Relaxed point defects in In2TeO6 (P42/mnm)

Each is one defect in a periodic cell, named by the atoms that it adds and removes. Nearby atoms may have rearranged, and its site needn't be the most stable one. Unless it was free, the lattice is the bulk crystal's, which may come from another functional.

One interstitial In atom (In17O48Te8, charge +2, atomic moments summing to 0.9 μB), loosely relaxed in r2SCAN:
73
Lattice="9.611 0 0 0 9.611 0 0 0 9.6313" pbc="T T T"
O 1.177 1.543 -0.001
O 3.577 3.312 -0.001
In 2.534 9.599 0.002
O 0.924 8.824 1.355
O 8.572 0.842 1.513
O 3.845 0.868 1.466
O 0.955 4.029 1.472
O 5.8 3.997 1.454
O 3.835 5.506 1.479
O 8.624 5.595 1.463
In 2.342 6.965 1.638
In 7.207 7.117 1.639
O 5.973 8.848 1.591
In 7.271 2.525 1.659
In 2.461 2.603 1.659
In 0.024 0.006 3.237
In 4.778 0.013 3.243
O 1.484 1.565 3.321
O 6.261 1.571 3.346
In 4.845 4.81 3.253
In 9.589 4.811 3.256
O 3.311 8.058 3.305
O 8.185 3.245 3.402
O 3.375 3.284 3.415
O 1.425 6.354 3.405
O 6.264 6.374 3.383
O 8.191 8.047 3.353
O 3.691 0.977 4.813
O 8.525 0.971 4.814
Te 2.394 2.401 4.814
Te 7.199 2.375 4.814
O 1.092 3.809 4.815
O 5.932 3.828 4.814
O 3.725 5.826 4.815
O 8.499 5.792 4.814
Te 2.421 7.233 4.814
Te 7.229 7.241 4.814
O 5.898 8.643 4.815
O 1.12 8.652 4.814
O 8.186 3.244 6.226
O 3.378 3.28 6.214
O 1.426 6.353 6.225
O 6.266 6.372 6.246
O 1.486 1.564 6.308
O 6.26 1.572 6.282
O 8.192 8.047 6.275
O 3.311 8.059 6.323
In 0.025 0.006 6.392
In 4.778 0.014 6.384
In 4.846 4.808 6.376
In 9.59 4.81 6.373
In 7.272 2.525 7.97
In 2.462 2.602 7.97
In 2.343 6.967 7.99
In 7.209 7.118 7.99
O 5.976 8.849 8.036
O 8.572 0.841 8.116
O 3.833 5.504 8.149
O 3.846 0.867 8.165
O 0.954 4.025 8.157
O 5.799 3.995 8.174
O 8.623 5.594 8.165
O 0.926 8.826 8.274
Te 5.288 0.03 9.629
Te 9.339 0.031 9.63
O 6.324 1.548 9.63
O 8.368 3.332 9.63
Te 4.838 4.793 9.63
Te 9.577 4.792 9.63
O 1.183 6.25 9.629
O 6.047 6.292 9.629
O 3.438 7.801 9.63
O 8.186 8.165 9.63

O in place of one Te atom (In16O49Te7, charge +2, atomic moments summing to 1.7 μB), loosely relaxed in r2SCAN:
72
Lattice="9.611 0 0 0 9.611 0 0 0 9.6313" pbc="T T T"
O 6.239 1.356 0.003
O 3.398 3.458 0.001
O 8.119 3.519 0.025
Te 9.592 4.802 0.003
O 1.404 6.083 0.034
O 9.258 8.809 0.804
O 8.487 0.152 1.374
O 3.934 0.897 1.428
O 0.794 3.799 1.439
O 5.658 3.958 1.426
O 8.731 5.776 1.445
O 5.757 8.7 1.43
O 3.938 5.744 1.453
In 2.405 2.384 1.569
In 7.108 2.463 1.6
In 2.398 7.176 1.575
O 0.811 8.72 1.604
In 7.056 7.049 1.679
In 4.751 4.749 3.218
In 9.604 4.787 3.223
In 4.8 9.576 3.211
O 6.395 1.409 3.336
O 1.474 1.456 3.297
O 8.149 3.196 3.331
O 3.259 3.261 3.316
O 1.51 6.275 3.337
O 8.067 8.033 3.344
O 3.244 8.118 3.32
O 6.27 6.229 3.415
In 9.548 9.593 3.395
O 3.773 1.025 4.778
Te 2.377 2.353 4.77
Te 7.213 2.365 4.83
O 1.006 3.703 4.794
O 5.835 3.702 4.774
O 3.785 5.848 4.767
O 8.556 5.806 4.82
Te 2.401 7.177 4.795
Te 7.193 7.174 4.821
O 1.026 8.515 4.841
O 5.815 8.528 4.799
O 8.597 1.01 4.955
O 3.307 3.316 6.172
O 1.551 6.232 6.238
O 6.286 6.258 6.248
O 1.563 1.476 6.276
O 6.312 1.481 6.297
O 8.065 3.317 6.278
O 3.289 8.083 6.259
O 8.052 8.095 6.278
In 0.008 4.782 6.397
In 4.763 4.823 6.364
In 4.799 9.577 6.388
In 0.121 9.498 6.51
In 2.526 2.515 7.937
In 7.127 2.479 8.028
In 7.156 7.109 7.958
In 2.306 7.249 8.031
O 0.565 8.382 8.145
O 3.959 0.902 8.171
O 9.054 1.268 8.236
O 0.846 3.866 8.182
O 5.617 3.936 8.154
O 3.861 5.734 8.16
O 8.722 5.729 8.186
O 5.811 8.734 8.193
O 1.398 1.25 9.394
O 0.055 1.555 9.406
Te 4.745 4.845 9.605
O 6.172 6.196 9.596
O 3.432 8.26 9.619
Te 4.831 9.592 9.619

O in place of one Te atom (In16O49Te7, charge -2, atomic moments summing to 1.7 μB), loosely relaxed in r2SCAN:
72
Lattice="9.611 0 0 0 9.611 0 0 0 9.6313" pbc="T T T"
Te 9.57 4.816 0.007
Te 4.795 4.859 0.011
Te 4.824 9.563 0.022
O 8.245 3.382 0.061
O 6.14 6.176 0.058
O 3.46 8.214 0.072
O 1.286 1.588 0.19
O 5.655 3.852 1.449
O 8.679 5.81 1.406
O 5.813 8.682 1.425
O 3.939 0.863 1.485
O 0.87 3.955 1.476
O 3.817 5.655 1.476
In 7.179 2.288 1.641
In 2.573 2.553 1.619
In 2.267 7.212 1.604
In 7.954 7.975 1.563
O 0.609 8.402 1.648
O 8.227 0.546 1.81
In 0.128 0.131 3.148
In 4.922 4.878 3.211
In 9.524 4.854 3.213
In 4.856 9.531 3.225
O 1.573 1.616 3.308
O 6.365 6.383 3.329
O 3.361 8.021 3.34
O 3.391 3.347 3.427
O 8.084 3.28 3.374
O 1.53 6.227 3.413
O 6.165 1.587 3.464
O 8.283 8.075 3.61
O 3.725 1.007 4.817
O 8.553 1.028 4.839
Te 2.416 2.43 4.826
O 1.056 3.799 4.791
O 3.765 5.785 4.813
Te 2.436 7.175 4.806
Te 7.195 7.156 4.823
O 1.156 8.601 4.758
O 5.887 8.601 4.849
Te 7.199 2.397 4.854
O 5.885 3.814 4.871
O 8.523 5.732 4.871
O 1.429 1.544 6.207
O 6.214 6.273 6.234
O 3.391 8.033 6.238
O 6.271 1.546 6.318
O 3.27 3.248 6.348
O 8.135 3.254 6.323
O 1.507 6.329 6.279
O 8.088 7.962 6.324
In 0.019 9.47 6.314
In 4.794 0.015 6.41
In 0.038 4.778 6.417
In 4.726 4.772 6.426
O 1.253 9.047 7.929
O 8.427 0.646 7.959
In 7.021 7.04 8.01
In 2.379 7.302 8.046
In 2.3 2.252 8.064
In 7.166 2.457 8.076
O 3.897 0.86 8.209
O 0.847 3.855 8.2
O 5.7 3.964 8.169
O 8.648 5.639 8.163
O 3.885 5.753 8.174
O 5.672 8.689 8.163
O 8.373 8.298 9.144
O 8.951 9.582 9.052
O 6.139 1.364 9.599
O 3.451 3.46 9.552
O 1.34 6.153 9.553

O in place of one Te atom (In16O49Te7, charge -4), loosely relaxed in r2SCAN:
72
Lattice="9.611 0 0 0 9.611 0 0 0 9.6313" pbc="T T T"
Te 4.797 4.865 0.022
O 6.118 6.201 0.048
Te 4.845 9.586 0.03
O 8.263 3.377 0.069
O 3.47 8.243 0.083
O 1.322 1.494 0.411
O 8.667 5.821 1.364
O 5.862 8.683 1.398
O 4.016 0.877 1.513
O 5.745 3.918 1.467
O 0.909 4.076 1.515
O 3.852 5.706 1.499
In 8.04 8.005 1.504
In 7.201 2.289 1.635
In 2.543 2.562 1.574
In 2.279 7.201 1.586
O 0.616 8.352 1.702
O 8.195 0.543 1.926
In 0.167 0.14 3.139
In 4.906 4.848 3.214
In 9.507 4.896 3.21
In 4.889 9.525 3.218
O 3.388 8.014 3.331
O 1.547 1.65 3.351
O 3.405 3.313 3.391
O 8.118 3.266 3.376
O 1.53 6.247 3.418
O 6.309 6.371 3.364
O 6.131 1.632 3.462
O 8.293 7.998 3.586
O 3.688 0.967 4.812
O 8.499 0.986 4.847
Te 2.427 2.45 4.839
Te 7.199 2.401 4.846
O 1.093 3.856 4.774
O 3.737 5.748 4.806
Te 7.185 7.132 4.819
Te 2.454 7.18 4.799
O 1.184 8.615 4.751
O 5.927 8.63 4.848
O 5.916 3.85 4.873
O 8.504 5.694 4.894
O 1.327 1.592 6.149
O 6.182 6.291 6.245
O 3.476 7.988 6.201
O 6.212 1.6 6.294
O 3.287 3.2 6.333
O 8.148 3.25 6.306
O 1.503 6.363 6.277
O 8.095 7.922 6.306
In 9.601 9.408 6.323
In 4.791 0.036 6.409
In 0.092 4.743 6.433
In 4.684 4.751 6.442
O 8.375 0.715 7.845
O 1.36 9.106 7.804
In 7.03 7.045 8.023
In 2.391 7.362 8.031
In 7.156 2.478 8.06
O 3.924 0.884 8.217
In 1.912 1.642 8.169
O 0.863 3.809 8.212
O 5.742 4.014 8.157
O 8.654 5.623 8.151
O 3.886 5.78 8.174
O 5.684 8.709 8.16
O 8.668 0.133 9.108
O 8.424 8.294 9.073
O 1.341 6.186 9.51
O 6.143 1.4 9.594
O 3.527 3.489 9.595
Te 9.604 4.8 9.622

O in place of one Te atom (In16O49Te7, charge +3, atomic moments summing to 0.9 μB), loosely relaxed in r2SCAN:
72
Lattice="9.611 0 0 0 9.611 0 0 0 9.6313" pbc="T T T"
O 8.222 3.411 0.03
Te 9.6 4.812 0.003
O 6.189 6.131 0.008
O 1.368 6.179 0.012
O 3.358 8.309 0.023
O 8.913 8.895 0.955
O 3.96 0.937 1.427
O 0.856 3.861 1.439
O 5.618 3.889 1.434
O 8.714 5.752 1.444
O 5.734 8.686 1.425
O 8.495 0.432 1.546
O 3.945 5.71 1.461
O 0.468 8.532 1.527
In 7.103 2.437 1.603
In 2.467 2.465 1.597
In 2.428 7.135 1.588
In 7.037 7.032 1.701
In 4.775 4.76 3.245
In 9.594 4.787 3.229
In 4.806 9.581 3.214
O 1.519 1.472 3.265
O 8.104 3.246 3.336
O 3.263 3.315 3.343
O 1.502 6.289 3.343
O 3.213 8.143 3.314
In 9.599 0.028 3.392
O 6.373 1.429 3.358
O 6.285 6.215 3.435
O 8.044 8.075 3.36
O 3.808 1.063 4.769
Te 2.392 2.369 4.769
Te 7.196 2.386 4.832
O 1 3.705 4.798
O 5.808 3.698 4.816
O 8.578 5.842 4.827
O 3.77 5.867 4.792
Te 2.397 7.19 4.807
Te 7.197 7.189 4.831
O 0.991 8.505 4.819
O 5.794 8.512 4.815
O 8.6 1.054 4.905
O 1.581 1.441 6.227
O 3.286 3.338 6.184
O 6.29 6.237 6.234
O 6.358 1.456 6.31
O 8.077 3.308 6.295
O 1.51 6.303 6.281
O 3.258 8.128 6.264
O 8.037 8.088 6.327
In 0.002 4.798 6.401
In 4.761 4.812 6.382
In 0.023 9.533 6.384
In 4.801 9.599 6.386
In 2.49 2.51 7.912
In 7.154 2.466 8.042
In 7.071 7.055 7.972
In 2.362 7.253 8.04
O 9.291 1.334 8.085
O 3.969 0.918 8.163
O 0.875 3.927 8.178
O 5.63 3.912 8.166
O 3.909 5.756 8.178
O 8.71 5.757 8.21
O 0.687 8.679 8.156
O 5.744 8.678 8.202
O 0.347 0.636 9.044
O 1.501 1.229 9.407
O 6.283 1.303 9.608
O 3.37 3.464 9.598
Te 4.755 4.811 9.613
Te 4.818 9.603 9.617

O in place of one Te atom (In16O49Te7, charge +1, atomic moments summing to 0.9 μB), loosely relaxed in r2SCAN:
72
Lattice="9.611 0 0 0 9.611 0 0 0 9.6313" pbc="T T T"
O 8.211 3.445 0.045
Te 9.606 4.799 0.009
O 1.404 6.11 0.013
O 6.222 6.166 0.038
O 3.371 8.296 0.008
O 8.816 8.867 0.992
O 3.954 0.935 1.414
O 5.659 3.872 1.427
O 8.742 5.763 1.448
O 5.714 8.691 1.426
O 0.84 3.856 1.459
O 3.931 5.738 1.45
In 7.158 2.343 1.588
In 2.413 2.425 1.553
In 2.33 7.186 1.571
O 0.536 8.617 1.551
O 8.431 0.479 1.692
In 7.171 7.166 1.689
In 4.8 4.766 3.208
In 9.581 4.783 3.235
In 4.789 9.578 3.204
O 1.549 1.449 3.288
O 8.086 3.247 3.329
O 3.262 3.315 3.31
O 1.521 6.249 3.346
O 3.186 8.154 3.301
O 6.335 1.443 3.375
O 6.331 6.22 3.383
O 8.051 8.077 3.443
In 0.006 9.598 3.376
O 3.836 1.074 4.771
Te 2.408 2.372 4.754
Te 7.197 2.381 4.828
O 0.992 3.682 4.789
O 5.801 3.699 4.806
O 8.589 5.836 4.843
O 3.823 5.886 4.765
Te 2.403 7.172 4.797
Te 7.181 7.167 4.838
O 5.755 8.479 4.804
O 8.61 1.058 4.908
O 0.983 8.47 4.858
O 1.61 1.43 6.205
O 3.277 3.345 6.191
O 1.583 6.211 6.246
O 3.271 8.113 6.246
O 6.355 1.46 6.309
O 8.056 3.343 6.268
O 6.297 6.215 6.252
O 7.996 8.1 6.319
In 0.017 4.786 6.399
In 4.758 4.805 6.382
In 4.817 9.583 6.381
In 0.037 9.549 6.462
In 2.47 2.478 7.917
O 9.201 1.402 8.018
In 7.203 2.46 8.038
In 7.114 7.062 7.98
In 2.338 7.245 8.025
O 3.974 0.904 8.14
O 0.621 8.429 8.067
O 0.876 3.926 8.172
O 5.67 3.931 8.169
O 8.716 5.734 8.205
O 3.937 5.768 8.177
O 5.746 8.663 8.198
O 0.178 0.856 9.179
O 1.472 1.365 9.421
O 6.258 1.303 9.581
O 3.397 3.475 9.59
Te 4.781 4.824 9.627
Te 4.808 9.597 9.605

O in place of one Te atom (In16O49Te7, charge -1, atomic moments summing to 0.8 μB), loosely relaxed in r2SCAN:
72
Lattice="9.611 0 0 0 9.611 0 0 0 9.6313" pbc="T T T"
O 8.296 3.367 0.018
Te 4.79 4.854 0.016
O 6.156 6.231 0.034
O 1.257 1.577 0.147
O 8.671 5.717 1.428
O 3.924 0.891 1.464
O 0.909 3.984 1.474
O 5.715 3.967 1.471
O 3.865 5.717 1.47
O 1.073 8.84 1.516
O 5.737 8.751 1.456
In 2.451 2.449 1.63
In 7.173 2.437 1.613
In 2.368 7.288 1.596
In 7.286 7.336 1.567
O 8.213 0.62 1.774
In 0.117 9.588 3.135
In 4.796 0 3.231
In 4.821 4.842 3.238
In 9.603 4.834 3.225
O 6.31 6.355 3.307
O 1.483 1.602 3.387
O 6.244 1.563 3.398
O 3.36 3.289 3.4
O 8.132 3.282 3.376
O 1.509 6.319 3.376
O 3.413 8.016 3.404
O 8.208 8.02 3.377
O 3.72 1.006 4.836
O 8.542 0.976 4.792
Te 2.396 2.422 4.848
Te 7.229 2.388 4.83
O 1.087 3.839 4.822
O 5.902 3.801 4.844
O 8.518 5.75 4.827
O 3.731 5.76 4.837
Te 2.429 7.187 4.825
Te 7.217 7.183 4.781
O 1.122 8.597 4.807
O 5.919 8.618 4.801
O 6.236 6.31 6.204
O 6.294 1.532 6.29
O 1.423 1.568 6.267
O 3.301 3.241 6.341
O 8.169 3.217 6.314
O 1.501 6.327 6.285
O 3.385 8.035 6.266
O 8.134 7.991 6.25
In 0.022 4.794 6.416
In 4.77 4.765 6.426
In 4.816 9.603 6.401
In 9.598 9.557 6.358
O 1.193 8.97 7.946
In 7.099 7.12 7.96
O 8.341 0.5 8.074
In 2.336 2.289 8.097
In 7.184 2.409 8.066
In 2.387 7.258 8.055
O 3.912 0.881 8.171
O 0.909 3.911 8.192
O 5.755 3.995 8.195
O 8.656 5.641 8.167
O 3.912 5.739 8.175
O 5.724 8.739 8.164
O 8.896 9.467 9.203
O 8.304 8.19 9.396
Te 4.814 0.004 9.629
O 6.117 1.426 9.627
O 3.483 3.456 9.622
Te 0 4.817 9.629
O 1.322 6.211 9.605
O 3.531 8.205 9.63

O in place of one Te atom (In16O49Te7, charge -3, atomic moments summing to 0.9 μB), loosely relaxed in r2SCAN:
72
Lattice="9.611 0 0 0 9.611 0 0 0 9.6313" pbc="T T T"
Te 4.791 4.872 0.024
Te 4.842 9.578 0.027
O 8.27 3.37 0.07
O 6.125 6.21 0.071
O 3.455 8.247 0.088
O 1.383 1.498 0.312
O 8.662 5.8 1.383
O 5.843 8.687 1.418
O 4.02 0.888 1.503
O 5.72 3.916 1.47
O 0.916 4.062 1.499
O 3.836 5.703 1.493
In 7.174 2.313 1.638
In 2.545 2.555 1.57
In 2.259 7.21 1.592
In 7.943 7.906 1.557
O 0.572 8.341 1.692
O 8.206 0.546 1.831
In 0.152 0.13 3.122
In 4.901 4.871 3.215
In 9.523 4.871 3.213
In 4.856 9.534 3.227
O 1.536 1.641 3.329
O 6.334 6.388 3.337
O 3.376 8.011 3.333
O 3.405 3.311 3.395
O 8.116 3.26 3.379
O 1.51 6.257 3.421
O 6.164 1.599 3.462
O 8.276 8.05 3.603
O 3.696 0.977 4.821
O 8.505 0.982 4.834
Te 2.417 2.442 4.82
O 1.096 3.858 4.782
O 3.73 5.749 4.813
Te 7.182 7.144 4.827
Te 2.439 7.183 4.802
O 1.181 8.627 4.755
O 5.907 8.622 4.844
Te 7.205 2.396 4.854
O 5.904 3.831 4.874
O 8.498 5.706 4.879
O 1.332 1.59 6.146
O 6.172 6.282 6.226
O 3.45 8.001 6.21
O 6.248 1.572 6.315
O 8.158 3.236 6.317
O 1.491 6.373 6.284
O 8.084 7.937 6.325
In 9.603 9.435 6.305
In 4.804 0.02 6.412
O 3.267 3.185 6.351
In 4.676 4.74 6.443
In 0.072 4.765 6.425
O 1.348 9.129 7.817
O 8.425 0.682 7.952
In 7.004 7.012 8.008
In 2.392 7.364 8.036
In 2.049 1.864 8.107
In 7.158 2.485 8.073
O 3.941 0.875 8.204
O 0.865 3.841 8.198
O 5.749 4.027 8.162
O 8.636 5.618 8.158
O 3.895 5.787 8.174
O 5.685 8.685 8.171
O 8.872 0.019 9.109
O 8.377 8.288 9.132
O 1.321 6.201 9.511
O 6.163 1.378 9.591
O 3.519 3.486 9.569
Te 9.597 4.806 9.625

O in place of one In atom (In15O49Te8, charge +1, atomic moments summing to 1.7 μB), loosely relaxed in r2SCAN:
72
Lattice="9.611 0 0 0 9.611 0 0 0 9.6313" pbc="T T T"
Te 0.009 4.783 0.009
Te 4.821 4.841 0.007
O 8.204 8.351 0.01
Te 4.831 9.591 0.01
O 6.263 1.31 0.06
O 8.232 3.418 0.064
O 6.212 6.169 0.069
O 0.891 8.615 1.3
O 3.945 0.906 1.464
In 2.458 2.431 1.484
O 0.902 3.887 1.456
O 5.617 3.886 1.483
O 3.892 5.707 1.457
O 8.758 5.721 1.461
O 5.706 8.681 1.471
In 2.38 7.212 1.585
O 9.012 1.119 1.683
In 7.144 2.449 1.659
In 7.313 7.266 1.657
O 0.06 0.725 2.852
O 1.198 1.514 3.066
In 4.792 4.838 3.216
In 9.584 4.787 3.221
In 4.82 9.563 3.222
O 3.166 3.211 3.342
O 6.266 1.515 3.388
O 8.013 3.368 3.389
O 1.534 6.234 3.357
O 6.333 6.31 3.367
O 3.329 8.031 3.358
O 8.145 8.141 3.468
O 3.66 1.003 4.762
O 0.982 3.68 4.823
O 5.738 3.747 4.803
O 3.789 5.78 4.833
O 8.598 5.837 4.83
Te 2.423 7.127 4.799
Te 7.224 7.2 4.837
O 1.079 8.507 4.772
O 5.828 8.558 4.837
O 8.528 1.177 4.898
Te 2.409 2.428 4.899
Te 7.151 2.429 4.853
O 3.276 8.099 6.236
In 9.546 9.588 6.234
O 1.507 1.452 6.258
O 6.234 1.541 6.313
O 3.294 3.303 6.306
O 7.976 3.393 6.32
O 1.551 6.219 6.26
O 6.331 6.296 6.283
O 8.088 8.083 6.312
In 4.863 4.781 6.444
In 9.563 4.806 6.433
In 4.801 9.592 6.416
In 2.4 2.385 8.035
In 2.421 7.168 8.021
O 0.895 8.646 8.006
In 7.232 2.375 8.077
In 7.195 7.191 8.073
O 3.972 0.928 8.185
O 8.801 0.907 8.182
O 0.841 3.845 8.168
O 5.718 3.901 8.224
O 3.978 5.742 8.162
O 8.713 5.701 8.211
O 5.703 8.698 8.176
Te 0.131 9.495 9.506
O 1.45 1.285 9.581
O 3.425 3.494 9.575
O 1.406 6.105 9.598
O 3.439 8.261 9.615

O in place of one In atom (In15O49Te8, charge -1), loosely relaxed in r2SCAN:
72
Lattice="9.611 0 0 0 9.611 0 0 0 9.6313" pbc="T T T"
O 3.44 3.427 0.005
Te 4.832 4.78 0.01
O 1.399 6.106 0.005
O 6.193 6.148 0.033
O 3.482 8.222 0.002
O 8.652 0.936 1.231
O 3.879 5.692 1.425
O 0.907 8.72 1.36
O 5.73 8.753 1.431
O 3.886 0.88 1.473
In 2.325 2.335 1.544
O 0.849 3.863 1.455
O 5.676 3.861 1.485
O 8.743 5.711 1.461
In 7.24 2.366 1.557
In 2.336 7.266 1.609
In 7.301 7.291 1.63
In 0.028 4.826 3.229
In 4.73 4.841 3.18
In 4.829 9.566 3.212
O 3.164 3.203 3.328
O 8.056 3.37 3.337
O 6.301 6.269 3.34
O 6.36 1.482 3.361
O 1.172 1.646 3.43
O 1.605 6.218 3.362
O 3.389 8.005 3.355
O 8.057 8.157 3.402
O 9.518 0.854 3.647
O 3.706 1.018 4.776
O 8.826 1.222 4.835
Te 7.143 2.507 4.772
O 5.716 3.74 4.777
O 3.778 5.767 4.837
O 8.599 5.845 4.809
Te 2.44 7.175 4.836
Te 7.213 7.218 4.766
O 1.16 8.497 4.824
O 5.788 8.546 4.83
Te 2.377 2.414 4.891
O 1.03 3.783 4.888
O 6.397 1.448 6.189
O 8.024 3.372 6.24
O 1.513 1.482 6.3
O 3.328 3.28 6.295
O 1.569 6.246 6.31
O 6.355 6.284 6.25
O 3.391 8.014 6.31
O 8.069 8.117 6.253
In 0.122 9.42 6.343
In 4.835 4.823 6.436
In 9.588 4.855 6.425
In 4.793 9.597 6.394
O 8.77 0.835 8.048
In 7.27 2.333 8.017
In 7.181 7.202 8.033
O 3.895 0.882 8.145
In 2.397 2.415 8.053
In 2.428 7.179 8.062
O 0.857 3.887 8.163
O 5.721 3.871 8.17
O 3.944 5.683 8.187
O 8.726 5.73 8.176
O 0.929 8.663 8.156
O 5.708 8.735 8.16
Te 4.797 0.003 9.616
O 1.387 1.358 9.574
O 6.11 1.403 9.589
O 8.198 3.491 9.595
Te 9.601 4.805 9.627
O 8.236 8.203 9.575
Te 9.609 9.581 9.62

O in place of one In atom (In15O49Te8, charge -3), loosely relaxed in r2SCAN:
72
Lattice="9.611 0 0 0 9.611 0 0 0 9.6313" pbc="T T T"
O 3.441 3.363 0.028
Te 4.769 4.774 0.015
O 6.11 6.199 0.017
O 8.624 0.853 1.237
O 1.009 8.772 1.193
O 3.835 0.826 1.449
O 5.738 3.917 1.44
O 0.886 3.941 1.454
O 3.848 5.667 1.45
O 8.716 5.735 1.465
O 5.768 8.803 1.462
In 2.259 2.28 1.619
In 7.275 2.348 1.61
In 2.348 7.281 1.619
In 7.259 7.288 1.575
In 4.787 0.036 3.232
In 0.011 4.837 3.229
In 4.803 4.776 3.175
O 6.192 1.632 3.341
O 3.306 3.27 3.32
O 8.02 3.413 3.343
O 6.292 6.371 3.313
O 3.501 7.952 3.325
O 1.447 1.512 3.398
O 1.552 6.335 3.395
O 8.027 8.244 3.452
O 9.385 8.451 3.932
O 3.773 1.042 4.836
O 8.416 1.162 4.807
Te 2.355 2.384 4.768
Te 7.152 2.47 4.83
O 1.043 3.839 4.807
O 5.814 3.853 4.82
O 3.765 5.701 4.793
O 8.527 5.849 4.805
O 5.827 8.608 4.831
Te 2.547 7.18 4.852
Te 7.138 7.191 4.855
O 1.715 8.78 5.11
In 9.593 9.541 5.997
O 1.415 1.583 6.243
O 6.172 1.622 6.3
O 3.278 3.267 6.258
O 8.018 3.419 6.306
O 1.531 6.306 6.273
O 6.262 6.284 6.291
O 8.046 8.065 6.3
In 4.757 4.778 6.448
In 9.607 4.83 6.398
O 3.667 7.775 6.379
In 4.769 9.607 6.418
O 8.679 0.832 8.013
In 2.372 2.407 8.01
In 7.238 2.363 8.032
In 2.379 7.267 8.036
O 0.892 8.762 8.007
In 7.163 7.192 8.051
O 3.822 0.826 8.173
O 5.713 3.922 8.193
O 0.902 3.959 8.163
O 3.829 5.629 8.207
O 8.696 5.707 8.169
O 5.769 8.8 8.186
Te 9.597 0.001 9.522
O 1.289 1.465 9.539
Te 4.801 0.01 9.628
O 6.058 1.459 9.625
O 8.248 3.47 9.622
Te 9.606 4.83 9.624
O 1.351 6.185 9.626
O 3.558 8.158 9.628
O 8.273 8.162 9.563

O in place of one In atom (In15O49Te8, charge -2, atomic moments summing to 0.9 μB), loosely relaxed in r2SCAN:
72
Lattice="9.611 0 0 0 9.611 0 0 0 9.6313" pbc="T T T"
O 6.085 1.436 0.009
Te 4.766 4.77 0.007
O 1.358 6.174 0.01
O 3.436 3.379 0.051
O 1.018 8.763 1.244
O 8.638 0.88 1.273
O 5.748 3.939 1.446
O 3.856 0.836 1.451
O 0.896 3.925 1.454
O 3.884 5.697 1.454
O 8.705 5.707 1.466
In 7.178 7.19 1.489
O 5.752 8.765 1.464
In 2.262 2.266 1.627
In 7.264 2.362 1.618
In 2.366 7.268 1.622
In 4.787 0.032 3.225
In 0.026 4.797 3.222
In 4.788 4.777 3.186
O 3.323 3.259 3.334
O 6.317 6.37 3.321
O 8.109 8.091 3.302
O 1.44 1.514 3.409
O 6.232 1.595 3.369
O 8.064 3.36 3.367
O 1.508 6.346 3.391
O 3.44 7.999 3.36
O 9.116 8.915 3.552
O 3.742 0.992 4.831
Te 2.366 2.376 4.775
Te 7.168 2.464 4.844
O 1.059 3.826 4.817
O 5.848 3.869 4.806
O 3.786 5.759 4.795
O 8.551 5.85 4.798
O 5.901 8.613 4.81
O 8.423 1.13 4.924
Te 2.494 7.184 4.855
Te 7.146 7.155 4.868
O 1.37 8.62 5
In 0.008 0.013 6.213
O 3.299 3.255 6.248
O 8.126 8.056 6.237
O 1.465 1.574 6.271
O 6.158 1.655 6.306
O 8.024 3.42 6.313
O 1.582 6.249 6.302
O 6.262 6.304 6.311
O 3.551 7.908 6.335
In 4.798 0.019 6.413
In 0.02 4.811 6.407
In 4.764 4.764 6.432
In 2.403 2.414 8.03
In 7.232 2.375 8.049
In 7.225 7.23 8.028
O 8.68 0.836 8.069
In 2.383 7.249 8.051
O 0.892 8.753 8.065
O 3.859 0.845 8.177
O 0.909 3.941 8.174
O 5.689 3.898 8.189
O 3.839 5.631 8.191
O 8.712 5.706 8.165
O 5.77 8.784 8.17
O 1.312 1.446 9.548
Te 4.812 0.005 9.628
Te 9.606 0.004 9.587
O 8.247 3.468 9.624
Te 0.002 4.818 9.628
O 6.113 6.179 9.58
O 3.551 8.169 9.622
O 8.277 8.17 9.585

Te in place of one O atom (In16O47Te9, charge +2), loosely relaxed in r2SCAN:
72
Lattice="9.611 0 0 0 9.611 0 0 0 9.6313" pbc="T T T"
Te 4.911 0.028 0.013
O 6.164 1.482 0.022
O 1.328 1.37 0.102
O 3.599 8.214 0.059
O 8.285 8.195 0.052
O 3.946 0.906 1.435
O 8.599 0.956 1.352
O 5.724 4.033 1.426
O 3.871 5.661 1.416
In 2.567 2.535 1.504
In 7.242 2.643 1.533
O 0.964 3.927 1.482
O 8.727 5.625 1.457
O 0.879 8.666 1.451
In 7.165 7.042 1.569
In 2.427 7.171 1.568
O 5.909 8.85 1.557
In 4.707 0.063 3.229
In 7.92 0.126 3.156
Te 1.2 0.372 3.161
In 0.047 4.842 3.247
In 4.73 4.789 3.188
O 6.344 1.566 3.341
O 3.289 3.235 3.327
O 8.284 7.768 3.334
O 3.446 7.982 3.334
O 8.153 3.295 3.384
O 6.238 6.283 3.369
O 1.521 6.38 3.38
O 1.25 8.742 4.709
O 6.122 8.704 4.679
O 5.828 3.86 4.783
O 3.736 5.722 4.831
Te 7.216 7.085 4.82
Te 2.52 7.161 4.817
O 3.814 0.975 4.879
O 8.442 1.104 4.937
Te 2.339 2.381 4.905
Te 7.19 2.566 4.9
O 1.058 3.873 4.861
O 8.507 5.698 4.856
O 3.465 8.044 6.237
O 8.213 8.012 6.213
O 6.218 1.68 6.301
O 3.299 3.241 6.292
O 8.115 3.383 6.335
O 6.24 6.384 6.292
O 1.453 6.509 6.253
In 4.907 0.011 6.406
In 9.585 0.002 6.4
O 1.434 1.501 6.435
In 4.79 4.778 6.427
In 0.069 4.855 6.455
In 7.285 7.237 8.025
In 2.471 7.306 8.044
In 2.409 2.328 8.079
In 7.226 2.418 8.054
O 3.871 5.713 8.138
O 3.928 0.827 8.195
O 8.666 0.843 8.165
O 0.995 3.948 8.193
O 5.766 3.993 8.165
O 8.76 5.721 8.19
O 0.928 8.749 8.177
O 5.842 8.796 8.175
O 3.532 3.428 9.54
O 8.34 3.448 9.574
Te 0.073 4.821 9.623
Te 4.808 4.861 9.572
O 1.384 6.225 9.616
O 6.118 6.263 9.57
Te 9.579 9.604 9.614
